Relaxed structures from a DFT study of interstitial H in amorphous In-Ga-Zn oxide (In:Ga:Zn = 2:1:2)

They can include metastable forms and reference structures, such as a clean host or a free molecule. Learned potentials proposed many of the starting structures, and made any amorphous part.

A periodic cell (Ga14HIn28O91Zn28, charge +1), relaxed in HSE06:
162
Lattice="12.7405 0 0 0 12.7405 0 0 0 12.7405" pbc="T T T"
O 5.972 7.239 0.112
Ga 3.344 1.48 0.305
Ga 8.092 11.652 0.265
O 2.237 12.631 0.373
O 1.285 9.631 0.589
O 11.906 11.981 0.649
In 1.673 4.769 0.703
O 12.665 3.594 0.807
In 11.09 5.359 0.79
Zn 4.28 7.748 1.017
Ga 8.316 2.492 1.112
O 3.095 3.191 1.109
O 0.349 6.439 1.106
O 9.754 7.15 1.071
O 7.86 0.491 1.251
O 10.124 1.911 1.322
In 7.697 6.462 1.294
O 9.39 10.859 1.366
In 4.866 4.328 1.472
O 8.89 4.474 1.543
O 3.41 5.979 1.465
O 6.53 2.672 1.917
In 5.875 0.568 1.965
In 0.043 10.642 2.017
O 7.591 8.476 2.12
In 10.075 0.048 2.246
In 9.607 8.928 2.212
O 3.798 0.951 2.299
Zn 2.188 12.576 2.365
O 6.381 5.39 2.494
O 11.731 8.904 2.49
O 4.521 8.742 2.643
Zn 0.086 7.231 2.843
In 12.575 3.176 2.85
O 11.309 4.872 2.867
O 1.093 1.372 3.059
O 1.625 4.319 3.147
O 5.701 11.618 3.132
Ga 9.592 4.376 3.264
O 1.796 10.919 3.276
In 2.833 2.532 3.42
In 6.304 9.506 3.365
O 11.525 11.741 3.353
Ga 6.677 3.795 3.461
In 2.911 5.94 3.504
Zn 2.92 9.275 3.458
O 4.603 3.653 3.606
O 1.825 7.675 3.652
O 8.412 3.078 3.835
O 8.931 0.079 4.014
H 3.714 12.454 4.034
Zn 12.385 0.48 4.233
O 11.377 2.166 4.176
O 9.598 9.127 4.345
Zn 11.522 9.134 4.571
O 9.443 5.609 4.685
O 12.251 7.205 4.7
Zn 9.103 11.044 4.671
O 6.591 7.938 5.044
O 7.193 10.535 5.025
O 3.623 12.362 4.99
O 6.149 1.433 5.133
In 8.271 1.48 5.323
O 6.555 4.329 5.256
O 3.78 5.947 5.291
In 5.751 12.089 5.272
Ga 11.075 6.08 5.474
In 1.925 11.155 5.533
O 2.865 2.445 5.618
Zn 1.159 7.991 5.607
O 2.936 9.315 5.635
In 4.882 2.993 5.741
O 0.149 9.823 5.722
Zn 11.198 2.844 5.928
In 5.764 6.198 5.884
In 8.55 7.94 5.852
O 0.435 12.636 5.867
Zn 8.375 4.558 6.017
O 11.81 4.682 6.348
O 10 11.279 6.411
O 9.296 2.883 6.538
O 10.366 7.353 6.623
Zn 6.186 9.297 6.559
In 1.654 1.317 6.915
Zn 2.898 5.375 6.889
O 7.717 6.17 6.968
O 5.306 10.909 6.963
O 7.589 0.069 7.056
In 11.916 11.117 7.112
O 12.519 2.352 7.281
O 4.74 4.485 7.262
O 1.976 7.213 7.296
O 5.016 7.67 7.334
Ga 3.293 8.506 7.257
O 7.985 9.327 7.414
Ga 8.482 11.165 7.415
O 2.271 11.922 7.551
Ga 0.002 4.235 7.896
O 6.945 2.756 8.111
O 1.789 4.574 8.183
O 4.71 0.719 8.252
Ga 6.51 0.944 8.336
In 11.163 7.701 8.448
Zn 8.886 2.881 8.488
O 12.015 9.502 8.507
In 4.071 11.399 8.495
Ga 5.738 4.023 8.711
Zn 8.281 6.099 8.832
O 3.377 9.438 8.82
O 12.161 12.305 8.754
O 12.289 6.038 8.896
O 1.757 1.466 9.018
Ga 5.292 7.235 9.108
In 11.74 1.5 9.19
O 8.724 11.116 9.214
Zn 1.311 12.267 9.244
O 9.678 1.36 9.352
O 6.337 5.664 9.458
In 1.616 6.247 9.518
O 9.377 7.576 9.525
Zn 8.133 9.238 9.548
O 12.264 3.52 9.583
O 9.167 4.495 9.56
Zn 3.614 1.49 9.684
O 3.721 6.681 9.893
O 6.247 8.537 9.937
O 4.89 3.071 9.997
O 6.954 0.484 10.096
Ga 8.762 12.705 10.119
Zn 0.002 9.784 10.211
Zn 11.344 5.026 10.392
Zn 3.198 8.491 10.515
Zn 1.115 2.82 10.645
O 1.25 8.058 10.64
O 3.934 11.817 10.585
O 1.095 11.238 10.853
Zn 3.606 4.076 11.145
O 12.438 1.47 11.273
O 1.821 4.818 11.272
Zn 5.606 12.402 11.314
O 2.817 2.155 11.386
Ga 8.807 4.265 11.387
Zn 6.22 5.884 11.465
Zn 6.017 2.578 11.622
O 8.343 9.247 11.648
O 11.442 6.521 11.7
In 9.698 7.709 11.664
O 11.381 9.263 11.673
O 9.338 12.208 11.761
O 8.166 5.933 11.879
O 7.872 2.846 12.043
O 10.525 4.026 11.952
In 6.272 9.117 11.965
In 2.716 10.793 12.135
Zn 0.43 12.676 12.129
O 5.24 4.393 12.2
O 4.023 9.131 12.175
Zn 10.676 10.914 12.313
In 0.202 8.013 12.464
O 5.156 1.105 12.641
Zn 11.346 2.346 12.599
O 6.412 11.117 12.559

A periodic cell (Ga14HIn28O91Zn28, charge +1), relaxed in r2SCAN:
162
Lattice="12.7405 0 0 0 12.7405 0 0 0 12.7405" pbc="T T T"
O 5.981 7.239 0.1
Ga 3.253 1.415 0.314
Ga 8.083 11.69 0.28
O 2.209 12.598 0.373
O 1.347 9.608 0.558
In 1.646 4.772 0.683
O 11.888 11.997 0.682
O 12.597 3.633 0.765
In 11.047 5.366 0.753
Zn 4.18 7.621 0.805
O 9.727 7.178 1.037
Ga 8.335 2.53 1.135
O 3.041 3.164 1.066
O 0.377 6.459 1.059
O 7.825 0.531 1.27
O 10.135 1.882 1.273
In 7.722 6.439 1.304
In 4.845 4.266 1.426
O 3.423 5.97 1.441
O 9.378 10.891 1.375
O 8.975 4.402 1.623
In 5.863 0.635 1.922
O 6.461 2.748 1.886
H 4.394 9.782 2.002
In 0.211 10.679 1.983
O 7.588 8.511 2.1
In 10.201 0.026 2.205
In 9.652 8.95 2.183
O 3.806 0.997 2.269
O 11.791 8.915 2.438
O 6.336 5.445 2.473
O 4.444 8.92 2.451
In 12.524 3.327 2.844
O 11.371 5.161 2.832
Zn 12.725 7.036 2.872
O 5.363 11.523 2.961
O 1.608 4.332 3.072
Zn 3.348 12.047 3.056
O 0.875 1.57 3.175
O 1.917 10.765 3.299
In 2.744 2.464 3.397
Ga 6.698 3.879 3.429
Ga 9.771 4.161 3.364
In 6.399 9.539 3.405
O 11.603 11.654 3.385
In 3.009 5.762 3.531
O 4.435 3.795 3.589
Zn 2.793 9.036 3.609
O 1.788 7.449 3.706
O 8.298 3.03 3.807
O 9.043 0.112 3.974
O 10.941 2.729 4.022
Zn 12.62 0.315 4.128
O 9.587 9.179 4.331
Zn 11.569 9.244 4.465
Zn 9.103 11.09 4.645
O 9.442 5.509 4.687
O 12.157 7.285 4.724
O 7.122 10.754 4.94
O 6.066 1.422 5.024
O 6.543 8.032 5.031
O 3.449 12.43 4.99
O 6.501 4.357 5.23
In 8.214 1.462 5.276
In 5.505 12.135 5.283
O 3.755 6.096 5.363
Ga 11.034 6.076 5.466
O 2.811 2.527 5.614
Zn 1.072 7.88 5.65
O 2.994 9.251 5.634
In 1.946 11.103 5.608
In 4.847 3.011 5.704
O 0.174 9.798 5.73
In 8.549 7.978 5.846
Zn 11.165 2.873 5.9
In 5.747 6.223 5.921
O 0.387 12.614 5.884
Zn 8.337 4.547 6.006
O 11.873 4.708 6.301
O 9.962 11.305 6.4
O 9.255 2.878 6.522
Zn 6.123 9.309 6.597
O 10.293 7.281 6.67
In 1.656 1.298 6.878
Zn 2.872 5.34 6.884
O 7.68 6.201 6.928
O 7.548 0.126 7.043
O 5.276 10.922 6.985
In 11.89 11.118 7.099
O 12.475 2.34 7.214
O 4.715 4.507 7.252
O 1.92 7.188 7.333
Ga 3.268 8.448 7.269
O 5.022 7.689 7.37
O 7.944 9.38 7.365
Ga 8.434 11.226 7.394
O 2.201 11.884 7.613
Ga 12.739 4.224 7.865
O 6.897 2.776 8.066
O 4.659 0.72 8.229
O 1.79 4.537 8.186
Ga 6.461 0.97 8.335
Zn 8.845 2.889 8.444
In 11.153 7.689 8.458
O 11.986 9.504 8.497
In 4.025 11.385 8.522
Ga 5.705 4.039 8.707
Zn 8.259 6.122 8.791
O 3.342 9.412 8.819
O 12.085 12.287 8.773
O 12.274 6.016 8.885
O 1.706 1.472 8.989
In 11.697 1.501 9.158
Ga 5.28 7.256 9.152
O 8.66 11.155 9.201
Zn 1.238 12.291 9.278
O 9.628 1.396 9.361
O 12.243 3.509 9.55
O 9.118 4.507 9.509
O 6.331 5.678 9.451
In 1.6 6.237 9.52
O 9.325 7.607 9.501
Zn 8.117 9.278 9.529
Zn 3.569 1.491 9.665
O 3.711 6.693 9.931
O 6.247 8.582 9.929
O 4.862 3.055 9.975
O 6.913 0.534 10.108
Ga 8.726 12.737 10.126
Zn 12.72 9.802 10.194
Zn 11.341 5.018 10.378
Zn 3.15 8.51 10.524
Zn 1.088 2.815 10.621
O 1.218 8.07 10.62
O 3.945 11.786 10.594
O 1.044 11.247 10.863
Zn 3.572 4.041 11.136
O 1.794 4.801 11.239
O 12.42 1.461 11.253
Ga 8.778 4.242 11.333
Zn 5.59 12.418 11.326
O 2.78 2.127 11.361
Zn 6.228 5.872 11.461
Zn 6.001 2.559 11.592
In 9.676 7.73 11.636
O 8.349 9.305 11.637
O 11.415 6.531 11.662
O 11.359 9.287 11.665
O 9.326 12.24 11.766
O 10.496 4.013 11.895
O 8.166 5.912 11.888
In 6.287 9.135 11.973
O 7.846 2.848 12.054
In 2.703 10.824 12.119
O 5.219 4.393 12.154
O 4.03 9.116 12.185
Zn 0.453 12.731 12.188
Zn 10.68 10.944 12.296
In 0.18 8.033 12.468
O 5.109 1.117 12.622
Zn 11.335 2.348 12.565
O 6.391 11.144 12.599

A periodic cell (Ga14HIn28O91Zn28, charge +1), relaxed in HSE06:
162
Lattice="12.7405 0 0 0 12.7405 0 0 0 12.7405" pbc="T T T"
O 5.984 7.261 0.091
Ga 3.249 1.418 0.303
Ga 8.075 11.688 0.291
O 2.221 12.596 0.351
O 1.325 9.613 0.54
In 1.645 4.782 0.687
O 11.893 11.968 0.668
O 12.6 3.644 0.771
In 11.046 5.372 0.75
Zn 4.188 7.63 0.816
O 3.041 3.175 1.043
O 0.387 6.47 1.045
O 9.709 7.182 1.041
Ga 8.341 2.514 1.13
O 7.803 0.522 1.272
O 10.126 1.84 1.265
In 7.71 6.466 1.293
In 4.839 4.259 1.441
O 9.365 10.883 1.389
O 3.433 5.97 1.454
O 8.976 4.367 1.641
In 5.845 0.634 1.904
O 6.47 2.736 1.909
H 4.416 9.8 2.03
In 0.198 10.665 1.978
O 7.592 8.504 2.133
In 10.193 0.01 2.214
In 9.646 8.945 2.198
O 3.796 1.008 2.259
O 6.352 5.437 2.442
O 4.45 8.934 2.464
O 11.774 8.918 2.455
In 12.533 3.347 2.84
O 11.377 5.177 2.808
Zn 12.725 7.033 2.871
O 5.361 11.524 2.924
Zn 3.345 12.046 3.041
O 1.61 4.34 3.062
O 0.874 1.596 3.17
O 1.901 10.767 3.283
In 2.735 2.468 3.387
Ga 6.746 3.896 3.406
Ga 9.789 4.165 3.366
In 6.399 9.542 3.408
O 11.615 11.682 3.358
In 3.003 5.762 3.531
O 4.406 3.796 3.575
Zn 2.781 9.044 3.602
O 1.793 7.445 3.696
O 8.313 3.052 3.861
O 9.054 0.125 3.991
O 10.967 2.77 4.027
Zn 12.644 0.318 4.119
O 9.576 9.181 4.339
Zn 11.56 9.219 4.482
O 9.466 5.508 4.688
O 12.17 7.276 4.738
Zn 9.086 11.098 4.664
O 7.097 10.77 4.918
O 6.553 8.042 5.04
O 3.456 12.391 4.968
O 6.064 1.419 5.081
O 6.482 4.38 5.195
In 8.205 1.458 5.288
O 3.773 6.075 5.348
In 5.492 12.138 5.282
Ga 11.035 6.088 5.487
O 2.823 2.49 5.599
Zn 1.086 7.893 5.644
O 2.961 9.245 5.636
In 1.946 11.105 5.61
In 4.839 3.033 5.662
O 0.166 9.815 5.732
Zn 11.146 2.897 5.915
In 5.754 6.237 5.909
In 8.545 7.99 5.86
O 0.406 12.619 5.876
Zn 8.328 4.538 5.971
O 11.852 4.723 6.34
O 9.971 11.295 6.408
O 9.241 2.87 6.532
Zn 6.126 9.322 6.604
O 10.292 7.307 6.67
In 1.643 1.305 6.872
Zn 2.893 5.362 6.903
O 7.682 6.198 6.917
O 5.257 10.926 6.971
O 7.572 0.123 7.064
In 11.892 11.114 7.099
O 12.476 2.348 7.217
O 4.725 4.488 7.238
O 1.932 7.187 7.326
Ga 3.267 8.451 7.268
O 5.019 7.688 7.36
O 7.944 9.395 7.359
Ga 8.457 11.231 7.415
O 2.217 11.889 7.602
Ga 0.003 4.222 7.876
O 6.904 2.77 8.1
O 1.784 4.556 8.192
O 4.677 0.703 8.257
Ga 6.472 0.965 8.342
Zn 8.848 2.877 8.462
In 11.15 7.689 8.459
O 11.97 9.503 8.498
In 4.026 11.386 8.521
Ga 5.705 4.036 8.7
O 12.1 12.306 8.741
Zn 8.258 6.107 8.788
O 3.35 9.415 8.807
O 12.273 6.032 8.905
O 1.714 1.478 8.97
Ga 5.276 7.252 9.138
In 11.704 1.502 9.162
O 8.684 11.145 9.212
Zn 1.245 12.294 9.259
O 9.645 1.383 9.372
O 6.322 5.678 9.447
O 9.117 4.502 9.53
In 1.596 6.23 9.533
O 9.332 7.593 9.501
Zn 8.124 9.269 9.536
Zn 3.57 1.528 9.637
O 12.239 3.508 9.551
O 3.705 6.698 9.908
O 6.238 8.577 9.916
O 4.863 3.074 9.98
O 6.926 0.512 10.107
Ga 8.733 12.728 10.134
Zn 12.719 9.791 10.193
Zn 11.325 5.016 10.376
Zn 3.148 8.507 10.509
Zn 1.085 2.813 10.629
O 1.216 8.058 10.621
O 3.957 11.738 10.592
O 1.052 11.243 10.842
Zn 3.572 4.033 11.164
O 12.421 1.458 11.253
O 1.799 4.808 11.252
Zn 5.587 12.409 11.32
O 2.781 2.127 11.351
Ga 8.777 4.243 11.353
Zn 6.222 5.871 11.466
Zn 5.996 2.567 11.602
In 9.674 7.722 11.638
O 8.335 9.266 11.633
O 11.397 6.526 11.677
O 11.358 9.271 11.664
O 9.313 12.215 11.772
O 10.492 4.016 11.912
O 8.156 5.904 11.904
In 6.27 9.139 11.944
O 7.844 2.848 12.061
In 2.694 10.821 12.11
O 5.221 4.395 12.176
O 4.013 9.115 12.179
Zn 0.451 12.712 12.179
Zn 10.671 10.927 12.303
In 0.18 8.029 12.457
O 5.104 1.115 12.616
Zn 11.34 2.352 12.575
O 6.402 11.127 12.579

A periodic cell (Ga14HIn28O91Zn28, charge -1), relaxed in r2SCAN:
162
Lattice="12.7405 0 0 0 12.7405 0 0 0 12.7405" pbc="T T T"
O 5.96 7.263 0.104
Ga 8.166 11.4 0.071
Ga 3.3 1.419 0.317
O 2.255 12.614 0.361
O 1.32 9.696 0.567
In 1.599 4.742 0.756
In 11.049 5.581 0.791
O 11.975 12.155 0.776
Ga 8.248 2.154 0.941
O 9.686 7.441 0.883
O 7.799 0.324 1.032
O 12.437 3.748 1.028
O 0.547 6.538 1
Zn 4.226 7.7 0.979
O 3.031 3.164 1.069
O 10.052 1.894 1.27
In 7.734 6.549 1.291
O 9.495 10.914 1.311
In 4.833 4.294 1.443
O 3.425 5.943 1.45
O 9.153 4.862 1.654
In 5.898 0.476 1.826
O 6.611 2.589 1.859
O 7.596 8.557 2.128
In 0.235 10.751 2.056
O 3.873 0.981 2.214
In 9.668 9.03 2.206
In 10.239 0.066 2.321
O 6.416 5.335 2.397
H 11.321 6.203 2.511
O 11.822 8.982 2.46
O 4.468 8.583 2.667
Zn 12.715 7.195 2.824
In 12.465 3.107 3.03
O 5.362 11.53 2.999
O 1.586 4.308 3.111
Zn 3.372 12.065 3.059
O 1.008 1.455 3.177
In 6.214 9.463 3.345
O 1.937 10.804 3.341
In 2.793 2.455 3.377
Ga 6.686 3.762 3.397
Ga 9.551 4.534 3.386
O 4.594 3.612 3.532
In 2.879 5.899 3.484
O 11.577 11.596 3.452
Zn 2.894 9.104 3.554
O 1.728 7.586 3.696
O 8.755 0.022 3.833
O 8.41 3.144 3.817
O 11.247 4.439 4.086
O 11.161 1.777 4.151
Zn 12.49 0.369 4.263
O 9.605 9.183 4.336
Zn 11.569 9.236 4.503
Zn 9.005 11.04 4.613
O 9.211 5.875 4.7
O 12.186 7.234 4.762
O 7.051 10.632 4.915
O 6.546 7.952 5.028
O 3.495 12.46 5.007
O 6.145 1.439 5.061
In 8.307 1.46 5.224
O 6.516 4.344 5.203
O 3.738 5.938 5.294
In 5.556 12.139 5.253
Ga 11.038 5.988 5.422
O 2.839 2.562 5.623
O 3.002 9.269 5.649
In 1.974 11.123 5.604
In 4.88 3 5.698
In 8.56 7.847 5.748
Zn 1.073 7.924 5.653
Zn 11.154 2.906 5.769
O 0.182 9.804 5.752
In 5.726 6.196 5.894
O 0.436 12.584 5.946
Zn 8.324 4.574 6.027
O 9.966 11.395 6.322
O 9.243 2.895 6.475
Zn 6.177 9.318 6.491
O 10.326 7.315 6.633
O 11.464 4.716 6.665
In 1.674 1.325 6.873
Zn 2.856 5.3 6.857
O 7.582 0.12 7.016
O 7.642 6.157 7.006
O 5.343 10.927 6.991
In 11.878 11.142 7.083
O 12.516 2.376 7.178
O 4.723 4.504 7.254
O 1.952 7.184 7.32
O 5.017 7.663 7.347
Ga 3.287 8.459 7.267
O 7.986 9.363 7.303
Ga 8.457 11.211 7.339
O 2.262 11.902 7.63
Ga 12.691 4.217 7.902
O 6.939 2.791 8.107
O 4.699 0.744 8.236
O 1.748 4.554 8.172
Ga 6.509 0.974 8.305
Zn 8.902 2.944 8.423
In 11.146 7.696 8.415
O 11.947 9.535 8.491
In 4.081 11.389 8.51
Ga 5.723 4.047 8.705
Zn 8.267 6.139 8.84
O 3.392 9.413 8.82
O 12.104 12.3 8.783
O 1.709 1.493 8.999
O 12.297 6.084 8.97
Ga 5.281 7.235 9.124
O 8.711 11.14 9.143
In 11.744 1.523 9.152
O 9.669 1.407 9.296
Zn 1.274 12.294 9.261
Zn 8.064 9.296 9.418
O 9.149 4.532 9.54
O 6.322 5.673 9.482
In 1.61 6.258 9.516
O 9.313 7.678 9.518
O 12.226 3.529 9.586
Zn 3.585 1.483 9.672
O 3.713 6.687 9.929
O 6.266 8.553 9.915
O 4.844 3.083 9.966
O 6.971 0.497 10.066
Ga 8.794 12.729 10.062
Zn 12.724 9.872 10.158
Zn 11.36 5.089 10.419
Zn 3.163 8.514 10.52
Zn 1.102 2.842 10.622
O 1.234 8.128 10.58
O 3.965 11.803 10.576
O 1.057 11.299 10.874
Zn 3.557 4.05 11.162
O 12.418 1.542 11.323
O 1.766 4.779 11.265
Zn 5.634 12.426 11.288
O 2.79 2.125 11.365
Ga 8.807 4.31 11.375
Zn 6.209 5.878 11.49
Zn 5.997 2.592 11.553
In 9.712 7.958 11.598
O 11.421 6.652 11.672
O 11.403 9.412 11.653
O 8.28 9.513 11.68
O 9.412 12.233 11.688
O 8.137 5.953 11.876
In 6.199 9.144 11.946
O 7.869 2.851 11.981
O 10.526 4.121 11.95
In 2.723 10.836 12.13
Zn 0.517 0.076 12.21
O 5.214 4.379 12.17
O 3.996 9.111 12.178
In 0.227 8.102 12.438
Zn 10.854 11.097 12.356
O 5.138 1.134 12.56
Zn 11.335 2.459 12.638
O 6.337 11.134 12.585

A periodic cell (Ga14HIn28O91Zn28, charge -1), relaxed in HSE06:
162
Lattice="12.7405 0 0 0 12.7405 0 0 0 12.7405" pbc="T T T"
O 5.953 7.277 0.098
Ga 8.151 11.36 0.05
Ga 3.295 1.419 0.315
O 2.26 12.609 0.335
O 1.304 9.702 0.546
O 11.968 12.112 0.744
In 1.585 4.75 0.771
In 11.034 5.591 0.803
Ga 8.247 2.09 0.921
O 9.659 7.457 0.866
O 7.783 0.272 1.022
O 0.578 6.559 1.005
Zn 4.232 7.72 0.993
O 3.021 3.179 1.057
O 12.427 3.773 1.062
O 10.043 1.84 1.261
In 7.725 6.547 1.283
O 9.475 10.875 1.299
In 4.797 4.32 1.462
O 3.42 5.962 1.484
O 9.155 4.899 1.675
In 5.888 0.481 1.815
O 6.657 2.537 1.881
In 0.234 10.753 2.045
O 3.859 0.983 2.196
O 7.597 8.525 2.163
In 9.658 9.007 2.217
In 10.211 0.007 2.27
O 6.417 5.305 2.365
H 11.3 6.254 2.485
O 11.807 9.011 2.47
O 4.47 8.628 2.668
Zn 12.713 7.234 2.817
O 5.381 11.547 2.979
Zn 3.388 12.053 3.045
In 12.475 3.148 3.068
O 1.605 4.311 3.121
O 1 1.491 3.162
In 6.223 9.466 3.343
O 1.929 10.811 3.323
In 2.792 2.447 3.372
Ga 6.689 3.749 3.381
Ga 9.55 4.56 3.398
O 11.587 11.645 3.411
O 4.614 3.557 3.509
In 2.847 5.917 3.501
Zn 2.894 9.116 3.574
O 1.726 7.601 3.712
O 8.8 0.045 3.848
O 8.411 3.18 3.857
O 11.256 4.514 4.05
O 11.203 1.86 4.215
Zn 12.475 0.407 4.254
O 9.592 9.186 4.335
Zn 11.554 9.238 4.513
Zn 8.998 11.052 4.627
O 9.208 5.888 4.719
O 12.176 7.265 4.768
O 7.038 10.643 4.895
O 6.554 7.956 5.039
O 3.514 12.429 4.985
O 6.155 1.435 5.116
In 8.312 1.474 5.227
O 6.491 4.357 5.184
In 5.557 12.142 5.247
O 3.758 5.891 5.274
Ga 11.046 5.996 5.414
O 2.851 2.52 5.613
In 1.97 11.145 5.59
In 4.873 3.01 5.678
Zn 1.061 7.954 5.659
O 2.99 9.295 5.655
O 0.177 9.837 5.747
Zn 11.157 2.92 5.829
In 8.562 7.84 5.755
In 5.73 6.203 5.884
O 0.445 12.605 5.932
Zn 8.301 4.57 6.007
O 9.985 11.369 6.327
O 9.231 2.901 6.495
Zn 6.189 9.332 6.49
O 11.529 4.727 6.64
O 10.318 7.297 6.646
In 1.66 1.335 6.88
Zn 2.875 5.333 6.881
O 7.621 0.117 7.03
O 7.628 6.152 7.011
O 5.349 10.94 6.985
In 11.89 11.155 7.084
O 12.521 2.381 7.228
O 4.724 4.481 7.253
O 1.958 7.191 7.298
O 5.002 7.654 7.333
Ga 3.283 8.47 7.26
O 7.995 9.367 7.295
Ga 8.483 11.208 7.35
O 2.268 11.915 7.612
Ga 12.7 4.225 7.925
O 6.938 2.778 8.136
O 4.715 0.734 8.245
O 1.749 4.582 8.191
Ga 6.519 0.958 8.298
Zn 8.893 2.925 8.446
In 11.146 7.701 8.409
O 11.951 9.532 8.476
In 4.078 11.398 8.491
Ga 5.717 4.033 8.705
Zn 8.264 6.12 8.846
O 3.392 9.426 8.803
O 12.118 12.323 8.762
O 1.729 1.498 8.994
O 12.291 6.099 8.987
Ga 5.276 7.218 9.102
O 8.741 11.123 9.144
In 11.746 1.529 9.177
Zn 1.281 12.301 9.247
O 9.683 1.395 9.316
Zn 8.073 9.282 9.418
O 6.305 5.663 9.483
In 1.601 6.247 9.543
O 9.328 7.661 9.523
O 12.227 3.537 9.603
O 9.143 4.52 9.563
Zn 3.596 1.497 9.663
O 3.702 6.693 9.902
O 6.259 8.536 9.892
O 6.979 0.459 10.05
O 4.846 3.091 9.982
Zn -0.001 9.846 10.145
Ga 8.797 12.712 10.059
Zn 11.348 5.089 10.433
Zn 3.163 8.514 10.494
Zn 1.106 2.84 10.63
O 1.235 8.113 10.582
O 3.964 11.786 10.557
O 1.062 11.289 10.85
Zn 3.552 4.034 11.192
O 12.423 1.548 11.335
O 1.765 4.784 11.288
Zn 5.628 12.416 11.277
O 2.793 2.125 11.367
Ga 8.802 4.296 11.396
Zn 6.195 5.868 11.496
Zn 5.987 2.601 11.58
In 9.723 7.957 11.593
O 11.411 9.385 11.633
O 11.419 6.643 11.7
O 8.269 9.481 11.661
O 9.399 12.197 11.682
O 8.113 5.925 11.893
In 6.181 9.128 11.905
O 7.868 2.831 11.986
O 10.518 4.122 11.974
In 2.716 10.836 12.112
Zn 0.511 0.056 12.198
O 5.204 4.378 12.2
O 3.981 9.117 12.16
Zn 10.841 11.063 12.334
In 0.235 8.095 12.433
O 6.335 11.097 12.544
O 5.133 1.123 12.558
Zn 11.345 2.473 12.665

A periodic cell (Ga14HIn28O91Zn28, charge -1), relaxed in r2SCAN:
162
Lattice="12.7405 0 0 0 12.7405 0 0 0 12.7405" pbc="T T T"
O 5.984 7.219 0.114
Ga 8.136 11.769 0.236
Ga 3.242 1.388 0.307
O 2.293 12.489 0.324
O 1.256 9.53 0.579
O 4.537 9.6 0.588
In 1.669 4.801 0.714
O 11.91 12.006 0.679
O 12.613 3.649 0.842
In 11.073 5.351 0.779
O 3.047 3.174 1.031
O 0.345 6.467 1.057
O 9.743 7.16 1.055
Ga 8.324 2.518 1.178
Zn 4.403 7.653 1.193
O 7.832 0.532 1.294
O 10.126 1.861 1.289
In 7.755 6.366 1.333
H 4.816 10.207 1.309
O 9.388 10.895 1.338
In 4.855 4.281 1.425
O 3.435 5.971 1.405
O 9.019 4.386 1.614
In 5.839 0.618 1.881
O 6.463 2.718 1.869
In 0.179 10.639 1.983
O 7.554 8.468 2.055
In 10.211 0.011 2.215
O 3.781 1.02 2.248
In 9.598 8.948 2.187
O 6.39 5.389 2.518
O 11.72 8.929 2.478
O 5.283 11.452 2.803
In 12.599 3.438 2.948
O 11.357 5.185 2.888
Zn 12.704 7.084 2.873
Zn 3.304 12.021 2.929
O 1.702 4.428 3.11
O 4.471 8.189 3.06
O 0.939 1.674 3.253
O 1.898 10.734 3.272
In 2.836 2.541 3.44
Ga 9.746 4.138 3.375
In 6.229 9.229 3.442
O 11.637 11.684 3.381
O 4.514 3.823 3.524
Ga 6.543 3.771 3.524
In 3.111 5.956 3.51
Zn 2.858 9.05 3.617
O 8.259 3.019 3.795
O 1.707 7.501 3.759
O 9.029 0.037 3.962
O 10.951 2.72 4.004
Zn 12.645 0.37 4.068
O 9.545 9.124 4.349
Zn 11.52 9.245 4.487
Zn 8.982 11.009 4.63
O 9.404 5.461 4.718
O 12.072 7.297 4.735
O 7.027 10.609 4.796
O 6.109 1.343 4.893
O 3.45 12.422 4.893
O 6.597 7.891 5.141
In 5.493 12.064 5.072
In 8.248 1.434 5.235
O 6.435 4.184 5.359
O 3.743 6.091 5.412
Ga 11.002 6.043 5.466
In 1.92 11.123 5.533
O 2.842 2.573 5.646
Zn 1.002 7.843 5.644
O 3.103 9.365 5.626
O 0.17 9.798 5.719
O 0.361 12.634 5.837
Zn 11.172 2.856 5.887
In 8.549 7.921 5.92
Zn 8.29 4.482 6.029
In 5.725 6.108 6.019
In 4.899 2.688 6.085
O 11.92 4.691 6.252
O 9.929 11.251 6.359
O 9.286 2.849 6.515
Zn 6.114 9.298 6.588
O 10.272 7.195 6.735
In 1.628 1.33 6.846
Zn 2.846 5.237 6.833
O 5.514 11.058 6.949
O 7.698 0.208 7.046
O 7.672 6.109 7.001
In 11.867 11.141 7.049
O 12.465 2.346 7.218
Ga 3.263 8.42 7.188
O 4.691 4.497 7.347
O 1.887 7.203 7.29
O 5.036 7.708 7.407
O 7.931 9.389 7.386
Ga 8.436 11.236 7.412
O 2.228 11.995 7.515
O 4.784 1.177 7.703
Ga 12.722 4.233 7.866
O 6.997 2.918 8.133
Ga 6.539 1.082 8.247
O 1.775 4.544 8.186
In 4.07 11.455 8.281
Zn 8.939 2.933 8.452
In 11.158 7.686 8.497
O 11.868 9.55 8.474
O 3.336 9.528 8.638
O 12.151 12.297 8.716
Ga 5.715 4.091 8.79
Zn 8.247 6.118 8.848
O 12.256 5.988 8.863
O 1.725 1.508 8.961
In 11.751 1.483 9.193
Ga 5.234 7.383 9.228
O 8.675 11.169 9.216
Zn 1.324 12.304 9.257
O 9.682 1.419 9.362
O 6.278 5.761 9.51
In 1.61 6.25 9.507
O 9.304 7.623 9.523
Zn 3.603 1.492 9.599
O 12.249 3.502 9.554
O 9.182 4.535 9.561
Zn 8.1 9.307 9.584
O 6.931 0.597 10.001
O 4.874 3.02 9.997
O 3.622 6.937 9.957
O 6.22 8.675 10.042
Ga 8.733 0.037 10.101
O 4.032 12.351 10.111
Zn 12.632 9.891 10.16
Zn 11.309 4.997 10.365
Zn 2.966 8.786 10.397
O 1.062 8.085 10.476
Zn 1.097 2.832 10.628
O 1.005 11.29 10.831
Zn 3.562 3.965 11.218
O 1.813 4.821 11.242
Zn 5.564 12.447 11.216
O 12.449 1.465 11.291
O 2.749 2.117 11.371
Ga 8.807 4.218 11.381
Zn 6.216 5.889 11.492
Zn 6.019 2.542 11.611
O 11.399 6.505 11.649
O 11.33 9.286 11.646
In 9.676 7.71 11.657
O 8.389 9.303 11.683
O 9.39 12.302 11.732
O 10.529 3.986 11.925
O 8.173 5.885 11.911
O 7.867 2.818 12.07
In 6.362 9.164 12.125
In 2.705 10.616 12.128
O 5.245 4.372 12.153
Zn 0.515 12.701 12.181
Zn 10.701 10.953 12.295
In 0.168 7.996 12.387
O 6.508 11.257 12.382
O 5.102 1.096 12.595
Zn 11.377 2.334 12.63
